Relaxed structures from a DFT study of the Si vacancy at the Si core of the Lomer edge dislocation in SiC (F-43m)

They can include metastable forms and reference structures, such as a clean host or a free molecule. Learned potentials proposed many of the starting structures, and made any amorphous part.

The defect in the perfect supercell (C288Si287, charge +1, net moment 1 μB), relaxed in r2SCAN:
575
Lattice="16.0065 -15.0911 0 16.0065 15.0911 0 0 0 12.3218" pbc="T T T"
C 16.008 -13.204 0
Si 17.784 -12.578 0
C 12.447 -10.695 0
C 17.779 -10.691 0
Si 14.223 -10.063 0
Si 19.553 -10.067 0.002
C 8.892 -8.18 0
C 14.222 -8.176 0
C 19.546 -8.18 0.001
Si 21.312 -7.561 0.008
Si 10.669 -7.548 0
Si 15.997 -7.546 0.001
C 10.67 -5.66 0
C 16 -5.659 0.001
Si 23.059 -5.052 0.009
Si 7.116 -5.032 0
Si 12.446 -5.028 0
Si 17.772 -5.03 0.002
C 7.117 -3.144 0
C 12.448 -3.14 0
C 17.783 -3.145 0
C 28.482 -3.133 0.003
Si 3.564 -2.516 0.001
Si 8.894 -2.513 0
Si 14.225 -2.511 0
Si 19.558 -2.516 0
C 3.562 -0.628 0
C 8.893 -0.624 0
C 14.226 -0.623 0
C 19.564 -0.634 0
C 30.244 -0.626 0.001
Si 0.008 0.002 0
Si 5.339 0 0
Si 10.67 0.007 0
Si 16.005 0.003 0
C 5.337 1.89 0
C 10.669 1.898 -0.001
C 16.005 1.889 0.001
C 21.345 1.875 -0.001
C 26.678 1.872 -0.001
Si 7.114 2.518 0
Si 12.448 2.525 0
Si 17.785 2.515 0
Si 28.456 2.51 0
C 17.785 4.401 0.001
C 23.122 4.389 -0.001
Si 14.229 5.037 0
Si 19.565 5.027 0
Si 24.899 5.023 0
C 14.229 6.923 0
C 19.565 6.913 0.001
Si 16.011 7.548 0.001
Si 21.344 7.541 0
C 16.015 9.434 0.002
C 21.345 9.429 0.001
Si 17.794 10.061 0.002
C 17.793 11.948 0.001
Si 14.249 12.584 0.002
Si 15.118 -12.576 1.54
C 15.114 -10.69 1.54
C 20.449 -10.689 1.54
Si 11.558 -10.064 1.54
Si 16.89 -10.062 1.541
C 11.558 -8.177 1.54
C 16.888 -8.175 1.541
C 22.224 -8.173 1.538
Si 13.334 -7.545 1.541
Si 18.662 -7.549 1.543
Si 24 -7.546 1.541
C 8.004 -5.662 1.54
C 13.335 -5.658 1.541
C 18.668 -5.662 1.54
C 24.014 -5.664 1.498
Si 9.781 -5.03 1.54
Si 15.111 -5.028 1.541
Si 20.439 -5.032 1.549
Si 25.797 -5.011 1.47
C 20.457 -3.152 1.536
C 4.451 -3.145 1.541
C 9.782 -3.142 1.54
C 15.115 -3.141 1.541
C 25.799 -3.145 1.539
Si 6.229 -2.515 1.54
Si 11.559 -2.51 1.54
Si 16.892 -2.513 1.541
Si 22.236 -2.534 1.538
Si 27.583 -2.512 1.539
C 22.241 -0.651 1.53
C 0.895 -0.628 1.541
C 6.228 -0.627 1.54
C 11.559 -0.621 1.54
C 16.895 -0.628 1.541
C 27.573 -0.631 1.54
Si 2.672 0 1.541
Si 8.005 0.003 1.54
Si 13.337 0.008 1.541
Si 18.674 -0.001 1.54
Si 24.024 -0.029 1.529
Si 29.352 0.001 1.54
C 2.669 1.887 1.54
C 8.003 1.895 1.539
C 13.336 1.897 1.541
C 18.675 1.883 1.54
C 24.017 1.862 1.533
C 29.347 1.885 1.54
Si 4.445 2.514 1.541
Si 9.778 2.528 1.536
Si 15.116 2.521 1.541
Si 20.455 2.509 1.54
Si 25.791 2.506 1.538
C 9.774 4.427 1.532
C 15.115 4.407 1.541
C 20.454 4.394 1.54
C 25.788 4.393 1.539
Si 6.218 5.029 1.542
Si 16.896 5.032 1.541
Si 22.233 5.022 1.54
Si 11.552 5.061 1.526
C 16.896 6.918 1.542
C 22.233 6.91 1.54
C 11.539 6.965 1.511
Si 18.677 7.543 1.541
Si 24.01 7.541 1.54
Si 13.336 7.56 1.533
C 13.337 9.442 1.533
C 18.678 9.43 1.542
Si 15.124 10.066 1.538
Si 20.457 10.058 1.541
C 15.127 11.951 1.542
Si 16.906 12.577 1.542
C 10.664 9.442 3.045
C 16.008 -13.204 3.08
Si 17.785 -12.577 3.081
C 12.448 -10.691 3.081
C 17.783 -10.689 3.08
Si 14.225 -10.061 3.081
Si 19.559 -10.063 3.081
C 8.892 -8.18 3.08
C 14.224 -8.174 3.081
C 19.559 -8.175 3.08
Si 10.669 -7.547 3.08
Si 16 -7.545 3.081
Si 21.335 -7.55 3.082
C 10.67 -5.659 3.08
C 16.004 -5.658 3.081
C 21.344 -5.662 3.076
Si 7.116 -5.033 3.081
Si 12.446 -5.027 3.081
Si 17.779 -5.029 3.082
Si 23.118 -5.028 3.075
C 23.129 -3.152 3.076
C 7.117 -3.144 3.08
C 12.448 -3.139 3.081
C 17.787 -3.144 3.08
C 28.461 -3.141 3.08
Si 3.562 -2.517 3.081
Si 8.893 -2.513 3.08
Si 14.225 -2.509 3.081
Si 19.564 -2.517 3.081
Si 24.91 -2.519 3.079
C 3.561 -0.629 3.081
C 8.893 -0.623 3.08
C 14.226 -0.621 3.081
C 19.568 -0.634 3.079
C 24.906 -0.639 3.079
C 30.239 -0.628 3.081
Si 0.005 0 3.081
Si 5.338 -0.001 3.081
Si 10.669 0.009 3.079
Si 16.005 0.004 3.081
Si 21.349 -0.012 3.078
Si 26.684 -0.002 3.08
C 5.336 1.888 3.08
C 10.666 1.901 3.078
C 16.005 1.89 3.081
C 21.348 1.873 3.077
C 26.68 1.882 3.08
Si 7.112 2.517 3.081
Si 12.444 2.532 3.077
Si 17.785 2.515 3.081
Si 23.127 2.501 3.077
Si 28.458 2.514 3.081
C 7.11 4.406 3.08
C 12.438 4.426 3.073
C 17.784 4.401 3.081
C 23.124 4.388 3.078
Si 8.886 5.038 3.08
Si 14.223 5.041 3.079
Si 19.565 5.025 3.081
Si 24.9 5.024 3.08
C 8.886 6.926 3.076
C 14.219 6.926 3.077
C 19.564 6.912 3.082
Si 16.004 7.549 3.08
Si 21.344 7.54 3.081
Si 10.665 7.562 3.069
C 16.005 9.434 3.08
C 21.345 9.428 3.081
Si 12.45 10.068 3.073
Si 17.788 10.06 3.081
C 17.791 11.947 3.081
Si 14.236 12.579 3.081
Si 15.118 -12.576 4.621
C 15.116 -10.689 4.621
C 20.45 -10.689 4.621
Si 11.559 -10.062 4.621
Si 16.892 -10.061 4.621
C 11.558 -8.175 4.621
C 16.892 -8.174 4.62
C 22.228 -8.173 4.62
Si 13.334 -7.544 4.621
Si 18.668 -7.547 4.62
Si 24.005 -7.546 4.621
C 8.005 -5.662 4.621
C 13.336 -5.657 4.621
C 18.675 -5.66 4.62
C 24.013 -5.66 4.621
Si 9.781 -5.03 4.621
Si 15.113 -5.027 4.62
Si 20.451 -5.032 4.62
Si 25.792 -5.024 4.621
C 4.45 -3.146 4.621
C 9.782 -3.141 4.621
C 15.117 -3.14 4.62
C 20.458 -3.148 4.621
C 25.794 -3.145 4.621
Si 6.228 -2.516 4.621
Si 11.559 -2.509 4.621
Si 16.895 -2.513 4.62
Si 22.236 -2.52 4.621
Si 27.575 -2.513 4.621
C 0.893 -0.629 4.621
C 6.227 -0.628 4.621
C 11.558 -0.618 4.621
C 16.898 -0.627 4.621
C 22.239 -0.639 4.621
C 27.572 -0.63 4.621
Si 2.671 -0.001 4.621
Si 8.004 0.003 4.621
Si 13.335 0.012 4.621
Si 18.677 -0.002 4.621
Si 24.017 -0.007 4.621
Si 29.351 0.001 4.621
C 2.668 1.887 4.621
C 8.002 1.892 4.621
C 13.332 1.903 4.621
C 18.677 1.882 4.621
C 24.015 1.876 4.621
C 29.347 1.886 4.621
Si 4.445 2.514 4.621
Si 9.778 2.524 4.621
Si 15.114 2.523 4.621
Si 20.458 2.505 4.621
Si 25.792 2.511 4.621
C 9.775 4.414 4.621
C 15.111 4.41 4.621
C 20.456 4.392 4.621
C 25.789 4.396 4.621
Si 6.22 5.029 4.621
Si 11.553 5.048 4.621
Si 16.893 5.032 4.621
Si 22.235 5.02 4.621
C 11.547 6.936 4.621
C 16.891 6.918 4.621
C 22.233 6.908 4.621
Si 18.674 7.543 4.621
Si 24.011 7.541 4.621
Si 13.332 7.554 4.621
C 13.33 9.439 4.621
C 18.675 9.43 4.621
Si 15.116 10.064 4.621
Si 20.456 10.057 4.621
C 15.121 11.949 4.621
Si 16.902 12.576 4.621
C 16.008 -13.204 6.161
Si 17.785 -12.577 6.161
C 12.448 -10.691 6.161
C 17.783 -10.689 6.161
Si 14.225 -10.061 6.161
Si 19.559 -10.063 6.16
C 8.892 -8.18 6.161
C 14.224 -8.174 6.16
C 19.559 -8.175 6.161
Si 10.669 -7.547 6.161
Si 16 -7.545 6.16
Si 21.335 -7.549 6.159
C 10.67 -5.659 6.161
C 16.004 -5.658 6.16
C 21.344 -5.662 6.165
Si 7.116 -5.033 6.161
Si 12.446 -5.027 6.16
Si 17.779 -5.029 6.159
Si 23.118 -5.028 6.167
C 23.129 -3.152 6.166
C 7.117 -3.144 6.161
C 12.448 -3.139 6.16
C 17.787 -3.144 6.161
C 28.461 -3.141 6.161
Si 3.562 -2.517 6.16
Si 8.893 -2.513 6.161
Si 14.225 -2.509 6.16
Si 19.564 -2.517 6.16
Si 24.91 -2.519 6.163
C 3.561 -0.629 6.161
C 8.893 -0.623 6.161
C 14.226 -0.621 6.16
C 19.568 -0.634 6.163
C 24.906 -0.639 6.163
C 30.239 -0.628 6.161
Si 0.005 0 6.161
Si 5.338 -0.001 6.161
Si 10.669 0.009 6.162
Si 16.005 0.004 6.16
Si 21.349 -0.012 6.164
Si 26.684 -0.002 6.161
C 5.336 1.888 6.161
C 10.666 1.901 6.163
C 16.005 1.89 6.16
C 21.348 1.873 6.164
C 26.68 1.881 6.161
Si 7.112 2.517 6.161
Si 12.444 2.532 6.164
Si 17.785 2.515 6.16
Si 23.127 2.501 6.165
Si 28.458 2.514 6.161
C 7.111 4.406 6.162
C 12.438 4.426 6.168
C 17.784 4.401 6.16
C 23.124 4.388 6.163
Si 8.886 5.038 6.162
Si 14.223 5.041 6.163
Si 19.565 5.025 6.16
Si 24.9 5.024 6.162
C 8.886 6.926 6.166
C 14.218 6.927 6.164
C 19.564 6.912 6.16
Si 16.004 7.549 6.162
Si 21.344 7.54 6.16
Si 10.665 7.561 6.172
C 10.664 9.442 6.197
C 16.005 9.434 6.161
C 21.345 9.428 6.16
Si 12.45 10.068 6.168
Si 17.788 10.06 6.16
C 17.791 11.947 6.16
Si 14.236 12.579 6.161
Si 15.118 -12.576 7.701
C 15.114 -10.69 7.701
C 20.449 -10.689 7.701
Si 11.558 -10.064 7.701
Si 16.89 -10.062 7.7
C 11.558 -8.177 7.701
C 16.888 -8.175 7.7
C 22.224 -8.173 7.703
Si 13.334 -7.545 7.7
Si 18.662 -7.549 7.698
Si 24 -7.546 7.701
C 8.004 -5.662 7.701
C 13.335 -5.658 7.7
C 18.668 -5.662 7.701
C 24.015 -5.665 7.744
Si 9.781 -5.03 7.701
Si 15.111 -5.028 7.7
Si 20.438 -5.032 7.692
C 20.457 -3.152 7.705
C 4.451 -3.145 7.7
C 9.782 -3.142 7.701
C 15.115 -3.141 7.7
C 25.799 -3.145 7.702
Si 6.228 -2.516 7.701
Si 11.559 -2.51 7.701
Si 16.892 -2.513 7.7
Si 22.236 -2.534 7.704
Si 27.583 -2.512 7.702
C 22.242 -0.651 7.712
C 0.895 -0.628 7.701
C 6.228 -0.627 7.701
C 11.559 -0.621 7.701
C 16.895 -0.628 7.7
C 27.573 -0.631 7.702
Si 2.672 0 7.701
Si 8.005 0.004 7.701
Si 13.337 0.008 7.7
Si 18.674 -0.001 7.701
Si 24.024 -0.029 7.713
Si 29.352 0.001 7.701
C 2.669 1.887 7.701
C 8.003 1.895 7.702
C 13.336 1.897 7.701
C 18.675 1.883 7.701
C 24.017 1.862 7.709
C 29.347 1.885 7.701
Si 4.445 2.514 7.7
Si 9.778 2.528 7.705
Si 15.116 2.521 7.7
Si 20.455 2.508 7.702
Si 25.791 2.506 7.703
C 9.773 4.427 7.71
C 15.115 4.407 7.7
C 20.454 4.394 7.701
C 25.788 4.393 7.702
Si 6.218 5.029 7.699
Si 16.896 5.031 7.7
Si 22.233 5.022 7.702
Si 11.552 5.061 7.715
C 16.896 6.918 7.7
C 22.233 6.91 7.701
C 11.539 6.965 7.731
Si 18.677 7.543 7.7
Si 24.01 7.541 7.701
Si 13.335 7.56 7.709
C 13.336 9.442 7.708
C 18.678 9.43 7.699
Si 15.124 10.066 7.704
Si 20.457 10.058 7.7
C 15.127 11.95 7.699
Si 16.905 12.577 7.7
Si 25.797 -5.011 7.771
C 16.008 -13.204 9.241
Si 17.784 -12.578 9.241
C 12.447 -10.695 9.242
C 17.78 -10.691 9.241
Si 14.223 -10.063 9.241
Si 19.553 -10.067 9.239
C 8.892 -8.18 9.242
C 14.222 -8.176 9.241
C 19.546 -8.18 9.24
Si 21.312 -7.561 9.232
Si 10.669 -7.548 9.241
Si 15.997 -7.546 9.24
C 10.67 -5.66 9.241
C 15.999 -5.659 9.24
C 21.314 -5.676 9.25
Si 23.058 -5.053 9.232
Si 7.116 -5.032 9.241
Si 12.446 -5.028 9.241
Si 17.772 -5.03 9.239
C 7.117 -3.144 9.241
C 12.448 -3.14 9.241
C 17.782 -3.145 9.241
C 28.482 -3.133 9.238
Si 3.564 -2.516 9.241
Si 8.894 -2.513 9.241
Si 14.225 -2.511 9.241
Si 19.558 -2.516 9.241
C 3.562 -0.628 9.241
C 8.893 -0.624 9.241
C 14.226 -0.623 9.241
C 19.564 -0.634 9.242
C 30.244 -0.625 9.241
Si 0.008 0.002 9.241
Si 5.339 0 9.241
Si 10.67 0.007 9.241
Si 16.005 0.003 9.241
Si 21.343 -0.009 9.244
Si 26.686 -0.015 9.245
C 5.337 1.89 9.242
C 10.669 1.898 9.242
C 16.005 1.889 9.241
C 21.345 1.875 9.242
C 26.678 1.872 9.243
Si 7.114 2.518 9.242
Si 12.448 2.526 9.241
Si 17.785 2.515 9.241
Si 23.124 2.501 9.244
Si 28.456 2.51 9.242
C 7.11 4.413 9.244
C 12.446 4.415 9.243
C 17.785 4.401 9.241
C 23.122 4.389 9.242
Si 14.229 5.037 9.242
Si 19.565 5.027 9.241
Si 24.899 5.023 9.242
C 14.229 6.923 9.242
C 19.565 6.913 9.241
Si 16.011 7.548 9.241
Si 21.344 7.541 9.241
C 16.015 9.434 9.24
C 21.345 9.428 9.241
Si 17.794 10.061 9.24
C 17.793 11.948 9.241
Si 14.249 12.584 9.239
C 23.139 -3.187 9.273
Si 24.94 -2.586 9.267
C 24.916 -0.683 9.262
Si 8.884 5.045 9.253
C 8.876 6.968 9.261
Si 10.661 7.611 9.293
Si 12.475 10.084 9.261
C 10.646 9.536 9.421
Si 15.117 -12.578 10.782
C 15.113 -10.691 10.782
C 20.446 -10.689 10.782
Si 11.558 -10.065 10.782
Si 16.889 -10.064 10.782
C 11.557 -8.178 10.782
C 16.886 -8.176 10.781
C 22.195 -8.172 10.781
Si 18.657 -7.551 10.781
Si 23.947 -7.565 10.782
Si 13.333 -7.546 10.782
C 8.004 -5.662 10.782
C 13.335 -5.659 10.781
C 18.658 -5.663 10.781
Si 9.781 -5.03 10.782
Si 15.11 -5.029 10.781
Si 20.419 -5.032 10.781
C 26.234 -4.871 10.781
C 25.87 -3.34 10.782
C 20.45 -3.152 10.781
C 4.451 -3.145 10.782
C 9.782 -3.142 10.782
C 15.115 -3.142 10.781
Si 6.229 -2.515 10.782
Si 11.559 -2.511 10.781
Si 16.891 -2.513 10.781
Si 22.226 -2.525 10.782
Si 27.606 -2.528 10.782
C 0.896 -0.627 10.782
C 6.228 -0.626 10.782
C 11.559 -0.622 10.781
C 16.895 -0.628 10.781
C 22.235 -0.646 10.782
C 27.575 -0.642 10.782
Si 2.673 0 10.782
Si 8.005 0.003 10.781
Si 13.337 0.007 10.781
Si 18.672 -0.001 10.781
Si 24.019 -0.026 10.782
Si 29.355 -0.003 10.782
C 2.669 1.887 10.782
C 8.004 1.894 10.781
C 13.336 1.895 10.782
C 18.674 1.884 10.782
C 24.014 1.864 10.782
C 29.346 1.882 10.782
Si 4.445 2.512 10.782
Si 9.781 2.523 10.782
Si 15.117 2.52 10.782
Si 20.454 2.509 10.782
Si 25.79 2.504 10.782
C 9.779 4.42 10.782
C 15.116 4.406 10.782
C 20.454 4.395 10.782
C 25.788 4.392 10.782
Si 6.214 5.02 10.782
Si 11.562 5.043 10.782
Si 16.897 5.032 10.782
Si 22.233 5.022 10.782
C 11.564 6.929 10.782
C 16.898 6.918 10.782
C 22.232 6.91 10.782
Si 18.678 7.544 10.782
Si 24.01 7.541 10.782
Si 13.35 7.555 10.782
C 13.365 9.44 10.782
C 18.679 9.431 10.782
Si 15.138 10.066 10.782
Si 20.458 10.059 10.782
C 15.131 11.951 10.782
Si 16.909 12.578 10.782
C 10.646 9.537 12.141
C 21.314 -5.676 12.313
C 23.139 -3.187 12.292
Si 24.939 -2.586 12.297
C 24.916 -0.683 12.302
Si 21.343 -0.009 12.319
Si 26.686 -0.015 12.318
Si 23.125 2.501 12.32
C 7.11 4.412 12.32
C 12.446 4.415 12.32
Si 8.884 5.045 12.311
C 8.876 6.968 12.302
Si 10.662 7.612 12.27
Si 12.475 10.084 12.302
